Relaxed structures from a DFT study of SiHF2 adsorbed on Si-terminated TaSi2(10-12)

They can include metastable forms and reference structures, such as a clean host or a free molecule. Learned potentials proposed many of the starting structures, and made any amorphous part.

A slab (F2HSi61Ta27), relaxed in rev-vdW-DF2 with the first 45 atoms held:
91
Lattice="14.3049 0 0 -4.6427 10.6756 0 0 0 22.5" pbc="T T F"
Si 10.787 1.638 6
Si 6.519 2.264 6.038
Si -0.298 5.197 6
Si 9.74 5.822 6.038
Si 2.923 8.755 6
Si -1.344 9.381 6.038
Si 13.721 0.529 6.488
Si 2.636 4.087 6.488
Si 5.857 7.646 6.488
Ta 8.317 0.564 6.88
Si 4.068 1.101 6.86
Ta 11.538 4.123 6.88
Si 7.289 4.66 6.86
Ta 0.454 7.681 6.88
Si 10.509 8.218 6.86
Ta 0.257 3.004 7.31
Ta 3.478 6.563 7.31
Ta 6.698 10.121 7.31
Ta 1.67 0.107 7.74
Ta 4.891 3.665 7.74
Ta 8.112 7.224 7.74
Si 9.069 3.049 7.759
Si -2.015 6.607 7.759
Si 1.205 10.166 7.759
Si 12.182 1.921 8.132
Si 1.098 5.48 8.132
Si 4.319 9.038 8.132
Si 6.761 2.045 8.581
Si 2.493 2.671 8.62
Si 9.981 5.604 8.581
Si 5.714 6.229 8.62
Si -1.103 9.162 8.581
Si 8.935 9.788 8.62
Si 9.695 0.936 9.069
Si -1.389 4.494 9.069
Si 1.831 8.053 9.069
Si 0.042 1.508 9.442
Si 3.263 5.067 9.442
Si 6.483 8.625 9.442
Ta 4.291 0.971 9.461
Ta 7.512 4.53 9.461
Ta 10.733 8.088 9.461
Ta 10.536 3.411 9.891
Ta -0.548 6.97 9.891
Ta 2.672 10.528 9.891
Ta 11.95 0.513 10.3
Si 5.066 3.451 10.337
Ta 0.86 4.078 10.297
Si 8.263 6.999 10.314
Ta 4.088 7.627 10.305
Si -2.825 10.552 10.31
Si 8.161 2.332 10.721
Si 11.393 5.887 10.689
Si 0.312 9.446 10.702
Si 2.686 2.441 11.179
Si 12.783 3.078 11.161
Si 1.688 6.639 11.176
Si 4.924 10.182 11.156
Si 5.921 5.988 11.255
Si 9.143 9.57 11.26
Si 5.63 1.376 11.713
Si 8.853 4.914 11.723
Si -2.224 8.472 11.718
Ta 0.284 1.403 12.022
Ta 3.486 4.964 12.021
Ta 6.726 8.52 12.027
Si 10.422 1.895 12.174
Si -0.682 5.478 12.201
Si 2.568 9.01 12.202
Ta 3.303 0.235 12.387
Ta 9.761 7.34 12.394
Ta 6.536 3.775 12.528
Ta 11.151 4.475 12.823
Ta 0.039 8.005 12.839
Si 12.219 0.273 12.944
Ta 7.896 0.919 12.878
Si 1.131 3.808 12.937
Si 4.355 7.354 12.958
Si 3.949 2.682 13.217
Si 7.358 6.266 13.235
Si -3.72 9.78 13.246
Si 0.978 10.348 13.526
Si 12.794 2.666 13.567
Si 9 3.293 13.589
Si 1.641 6.166 13.583
Si -2.22 6.869 13.62
Si 4.901 9.755 13.563
H 6.265 3.628 14.431
Si 6.82 2.148 14.893
F 5.464 1.726 15.692
F 7.715 2.635 16.154

A slab (F2HSi61Ta27), relaxed in rev-vdW-DF2 with the first 45 atoms held:
91
Lattice="14.3049 0 0 -4.6427 10.6756 0 0 0 22.5" pbc="T T F"
Si 10.787 1.638 6
Si 6.519 2.264 6.038
Si -0.298 5.197 6
Si 9.74 5.822 6.038
Si 2.923 8.755 6
Si -1.344 9.381 6.038
Si 13.721 0.529 6.488
Si 2.636 4.087 6.488
Si 5.857 7.646 6.488
Ta 8.317 0.564 6.88
Si 4.068 1.101 6.86
Ta 11.538 4.123 6.88
Si 7.289 4.66 6.86
Ta 0.454 7.681 6.88
Si 10.509 8.218 6.86
Ta 0.257 3.004 7.31
Ta 3.478 6.563 7.31
Ta 6.698 10.121 7.31
Ta 1.67 0.107 7.74
Ta 4.891 3.665 7.74
Ta 8.112 7.224 7.74
Si 9.069 3.049 7.759
Si -2.015 6.607 7.759
Si 1.205 10.166 7.759
Si 12.182 1.921 8.132
Si 1.098 5.48 8.132
Si 4.319 9.038 8.132
Si 6.761 2.045 8.581
Si 2.493 2.671 8.62
Si 9.981 5.604 8.581
Si 5.714 6.229 8.62
Si -1.103 9.162 8.581
Si 8.935 9.788 8.62
Si 9.695 0.936 9.069
Si -1.389 4.494 9.069
Si 1.831 8.053 9.069
Si 0.042 1.508 9.442
Si 3.263 5.067 9.442
Si 6.483 8.625 9.442
Ta 4.291 0.971 9.461
Ta 7.512 4.53 9.461
Ta 10.733 8.088 9.461
Ta 10.536 3.411 9.891
Ta -0.548 6.97 9.891
Ta 2.672 10.528 9.891
Ta 11.947 0.509 10.297
Si 5.054 3.448 10.331
Ta 0.861 4.075 10.298
Si 8.276 7.012 10.313
Ta 4.093 7.623 10.301
Si -2.82 10.559 10.31
Si 8.173 2.331 10.704
Si 11.397 5.882 10.693
Si 0.316 9.442 10.694
Si 2.692 2.444 11.21
Si 12.778 3.082 11.167
Si 1.688 6.645 11.177
Si 4.902 10.207 11.173
Si 5.922 5.998 11.317
Si 9.146 9.575 11.256
Si 5.639 1.359 11.727
Si -2.207 8.481 11.712
Si 8.837 4.912 11.765
Ta 0.287 1.407 12.021
Ta 3.485 4.965 12.022
Ta 6.713 8.557 12.006
Si 10.423 1.907 12.18
Si -0.679 5.48 12.203
Si 2.527 9.04 12.197
Ta 3.32 0.224 12.384
Ta 9.793 7.347 12.379
Ta 6.528 3.751 12.475
Ta 7.914 0.901 12.838
Ta 11.131 4.473 12.834
Ta 0.051 8.034 12.839
Si 12.222 0.262 12.945
Si 1.122 3.823 12.942
Si 4.307 7.39 12.941
Si 4.037 2.653 13.229
Si -3.716 9.78 13.243
Si 7.44 6.405 13.268
Si 12.77 2.649 13.568
Si 8.936 3.235 13.612
Si 1.654 6.186 13.583
Si -2.209 6.867 13.609
Si 4.894 9.755 13.58
Si 1.007 10.423 13.621
H 6.08 3.627 14.375
Si 6.57 5.059 14.923
F 5.227 5.55 15.655
F 7.544 4.64 16.126

A slab (F2HSi61Ta27), relaxed in rev-vdW-DF2 with the first 45 atoms held:
91
Lattice="14.3049 0 0 -4.6427 10.6756 0 0 0 22.5" pbc="T T F"
Si 10.787 1.638 6
Si 6.519 2.264 6.038
Si -0.298 5.197 6
Si 9.74 5.822 6.038
Si 2.923 8.755 6
Si -1.344 9.381 6.038
Si 13.721 0.529 6.488
Si 2.636 4.087 6.488
Si 5.857 7.646 6.488
Ta 8.317 0.564 6.88
Si 4.068 1.101 6.86
Ta 11.538 4.123 6.88
Si 7.289 4.66 6.86
Ta 0.454 7.681 6.88
Si 10.509 8.218 6.86
Ta 0.257 3.004 7.31
Ta 3.478 6.563 7.31
Ta 6.698 10.121 7.31
Ta 1.67 0.107 7.74
Ta 4.891 3.665 7.74
Ta 8.112 7.224 7.74
Si 9.069 3.049 7.759
Si -2.015 6.607 7.759
Si 1.205 10.166 7.759
Si 12.182 1.921 8.132
Si 1.098 5.48 8.132
Si 4.319 9.038 8.132
Si 6.761 2.045 8.581
Si 2.493 2.671 8.62
Si 9.981 5.604 8.581
Si 5.714 6.229 8.62
Si -1.103 9.162 8.581
Si 8.935 9.788 8.62
Si 9.695 0.936 9.069
Si -1.389 4.494 9.069
Si 1.831 8.053 9.069
Si 0.042 1.508 9.442
Si 3.263 5.067 9.442
Si 6.483 8.625 9.442
Ta 4.291 0.971 9.461
Ta 7.512 4.53 9.461
Ta 10.733 8.088 9.461
Ta 10.536 3.411 9.891
Ta -0.548 6.97 9.891
Ta 2.672 10.528 9.891
Ta 11.948 0.516 10.305
Si 5.056 3.443 10.33
Ta 0.864 4.081 10.3
Si 8.264 7.006 10.311
Ta 4.085 7.63 10.301
Si -2.822 10.559 10.311
Si 8.171 2.321 10.74
Si 11.391 5.892 10.688
Si 0.311 9.445 10.699
Si 2.688 2.455 11.215
Si 12.782 3.081 11.162
Si 1.689 6.642 11.173
Si 4.915 10.198 11.173
Si 5.926 6.006 11.254
Si 9.144 9.576 11.255
Si 5.66 1.354 11.691
Si 8.858 4.93 11.699
Si -2.224 8.481 11.717
Ta 0.285 1.408 12.025
Ta 3.494 4.97 12.015
Ta 6.728 8.52 12.032
Si 10.424 1.909 12.2
Si -0.68 5.481 12.203
Si 2.565 9.013 12.198
Ta 3.317 0.244 12.388
Ta 9.759 7.348 12.391
Ta 6.524 3.774 12.507
Ta 11.15 4.486 12.824
Ta 0.039 8.012 12.835
Si 12.227 0.274 12.947
Ta 7.915 0.918 12.943
Si 1.125 3.818 12.942
Si 4.361 7.349 12.947
Si 4.1 2.691 13.21
Si -3.728 9.784 13.247
Si 7.355 6.237 13.253
Si 0.958 10.343 13.534
Si 12.787 2.671 13.569
Si 8.973 3.373 13.58
Si 1.652 6.18 13.579
Si -2.224 6.875 13.615
Si 4.94 9.752 13.568
H 7.743 1.269 14.81
Si 6.656 2.533 14.841
F 5.497 1.8 15.719
F 7.396 3.33 16.047

A slab (F2HSi61Ta27), relaxed in rev-vdW-DF2 with the first 45 atoms held:
91
Lattice="14.3049 0 0 -4.6427 10.6756 0 0 0 22.5" pbc="T T F"
Si 10.787 1.638 6
Si 6.519 2.264 6.038
Si -0.298 5.197 6
Si 9.74 5.822 6.038
Si 2.923 8.755 6
Si -1.344 9.381 6.038
Si 13.721 0.529 6.488
Si 2.636 4.087 6.488
Si 5.857 7.646 6.488
Ta 8.317 0.564 6.88
Si 4.068 1.101 6.86
Ta 11.538 4.123 6.88
Si 7.289 4.66 6.86
Ta 0.454 7.681 6.88
Si 10.509 8.218 6.86
Ta 0.257 3.004 7.31
Ta 3.478 6.563 7.31
Ta 6.698 10.121 7.31
Ta 1.67 0.107 7.74
Ta 4.891 3.665 7.74
Ta 8.112 7.224 7.74
Si 9.069 3.049 7.759
Si -2.015 6.607 7.759
Si 1.205 10.166 7.759
Si 12.182 1.921 8.132
Si 1.098 5.48 8.132
Si 4.319 9.038 8.132
Si 6.761 2.045 8.581
Si 2.493 2.671 8.62
Si 9.981 5.604 8.581
Si 5.714 6.229 8.62
Si -1.103 9.162 8.581
Si 8.935 9.788 8.62
Si 9.695 0.936 9.069
Si -1.389 4.494 9.069
Si 1.831 8.053 9.069
Si 0.042 1.508 9.442
Si 3.263 5.067 9.442
Si 6.483 8.625 9.442
Ta 4.291 0.971 9.461
Ta 7.512 4.53 9.461
Ta 10.733 8.088 9.461
Ta 10.536 3.411 9.891
Ta -0.548 6.97 9.891
Ta 2.672 10.528 9.891
Ta 11.947 0.516 10.305
Si 5.048 3.45 10.307
Ta 0.867 4.075 10.303
Si 8.259 6.997 10.3
Ta 4.08 7.633 10.3
Si -2.811 10.559 10.309
Si 8.176 2.327 10.693
Si 11.401 5.87 10.693
Si 0.316 9.444 10.712
Si 12.781 3.078 11.178
Si 1.688 6.641 11.159
Si 9.144 9.586 11.236
Si 4.916 10.195 11.168
Si 2.7 2.469 11.26
Si 5.921 6.024 11.259
Si 5.661 1.379 11.685
Si 8.866 4.921 11.711
Si -2.186 8.472 11.747
Ta 0.296 1.416 12.019
Ta 3.511 4.966 12.017
Ta 6.736 8.527 12.022
Si 10.396 1.905 12.202
Si -0.705 5.506 12.229
Si 2.538 9.052 12.213
Ta 3.322 0.247 12.381
Ta 6.542 3.797 12.379
Ta 9.737 7.366 12.367
Ta 7.913 0.91 12.835
Ta 11.12 4.43 12.815
Si 4.352 7.391 12.934
Ta 0.103 8.057 12.904
Si 12.226 0.24 12.953
Si 1.096 3.819 12.954
Si 4.164 2.675 13.227
Si 7.385 6.231 13.233
Si -3.74 9.815 13.226
Si 1.723 6.167 13.54
Si 12.718 2.584 13.578
Si 8.854 3.308 13.612
Si -2.385 6.768 13.638
Si 4.905 9.766 13.573
Si 1.005 10.524 13.611
H 0.209 8.4 14.81
Si -1.124 7.676 15.334
F -1.749 8.855 16.217
F -0.525 6.611 16.368

A slab (F2HSi61Ta27), relaxed in rev-vdW-DF2 with the first 45 atoms held:
91
Lattice="14.3049 0 0 -4.6427 10.6756 0 0 0 22.5" pbc="T T F"
Si 10.787 1.638 6
Si 6.519 2.264 6.038
Si -0.298 5.197 6
Si 9.74 5.822 6.038
Si 2.923 8.755 6
Si -1.344 9.381 6.038
Si 13.721 0.529 6.488
Si 2.636 4.087 6.488
Si 5.857 7.646 6.488
Ta 8.317 0.564 6.88
Si 4.068 1.101 6.86
Ta 11.538 4.123 6.88
Si 7.289 4.66 6.86
Ta 0.454 7.681 6.88
Si 10.509 8.218 6.86
Ta 0.257 3.004 7.31
Ta 3.478 6.563 7.31
Ta 6.698 10.121 7.31
Ta 1.67 0.107 7.74
Ta 4.891 3.665 7.74
Ta 8.112 7.224 7.74
Si 9.069 3.049 7.759
Si -2.015 6.607 7.759
Si 1.205 10.166 7.759
Si 12.182 1.921 8.132
Si 1.098 5.48 8.132
Si 4.319 9.038 8.132
Si 6.761 2.045 8.581
Si 2.493 2.671 8.62
Si 9.981 5.604 8.581
Si 5.714 6.229 8.62
Si -1.103 9.162 8.581
Si 8.935 9.788 8.62
Si 9.695 0.936 9.069
Si -1.389 4.494 9.069
Si 1.831 8.053 9.069
Si 0.042 1.508 9.442
Si 3.263 5.067 9.442
Si 6.483 8.625 9.442
Ta 4.291 0.971 9.461
Ta 7.512 4.53 9.461
Ta 10.733 8.088 9.461
Ta 10.536 3.411 9.891
Ta -0.548 6.97 9.891
Ta 2.672 10.528 9.891
Ta 11.952 0.518 10.298
Si 5.038 3.435 10.306
Ta 0.864 4.072 10.3
Si 8.276 7.009 10.344
Ta 4.073 7.629 10.291
Si -2.819 10.553 10.317
Si 8.181 2.321 10.692
Si 11.394 5.881 10.706
Si 0.321 9.438 10.692
Si 12.767 3.085 11.172
Si 5.901 5.995 11.192
Si 1.691 6.634 11.169
Si 9.151 9.568 11.226
Si 4.924 10.186 11.178
Si 2.699 2.45 11.257
Si 5.66 1.344 11.702
Si 8.879 4.913 11.723
Si -2.198 8.43 11.699
Ta 0.274 1.421 12.016
Ta 3.5 4.956 12.021
Ta 6.742 8.513 12.118
Si 10.382 1.935 12.203
Si -0.677 5.473 12.209
Si 2.542 9.036 12.201
Ta 3.347 0.222 12.382
Ta 6.538 3.758 12.373
Ta 9.744 7.367 12.495
Ta 7.917 0.903 12.838
Ta 11.134 4.471 12.845
Ta 0.053 8.026 12.839
Si 12.157 0.372 12.901
Si 1.128 3.827 12.943
Si 4.332 7.368 12.927
Si -3.609 9.856 13.144
Si 4.162 2.653 13.231
Si 7.225 6.108 13.196
Si 12.796 2.685 13.593
Si 8.87 3.292 13.628
Si 1.68 6.202 13.572
Si -2.188 6.859 13.629
Si 4.882 9.744 13.6
Si 1.014 10.421 13.618
H 9.361 7.419 14.373
Si 8.035 8.403 14.4
F 8.648 9.664 15.241
F 7.31 7.662 15.654
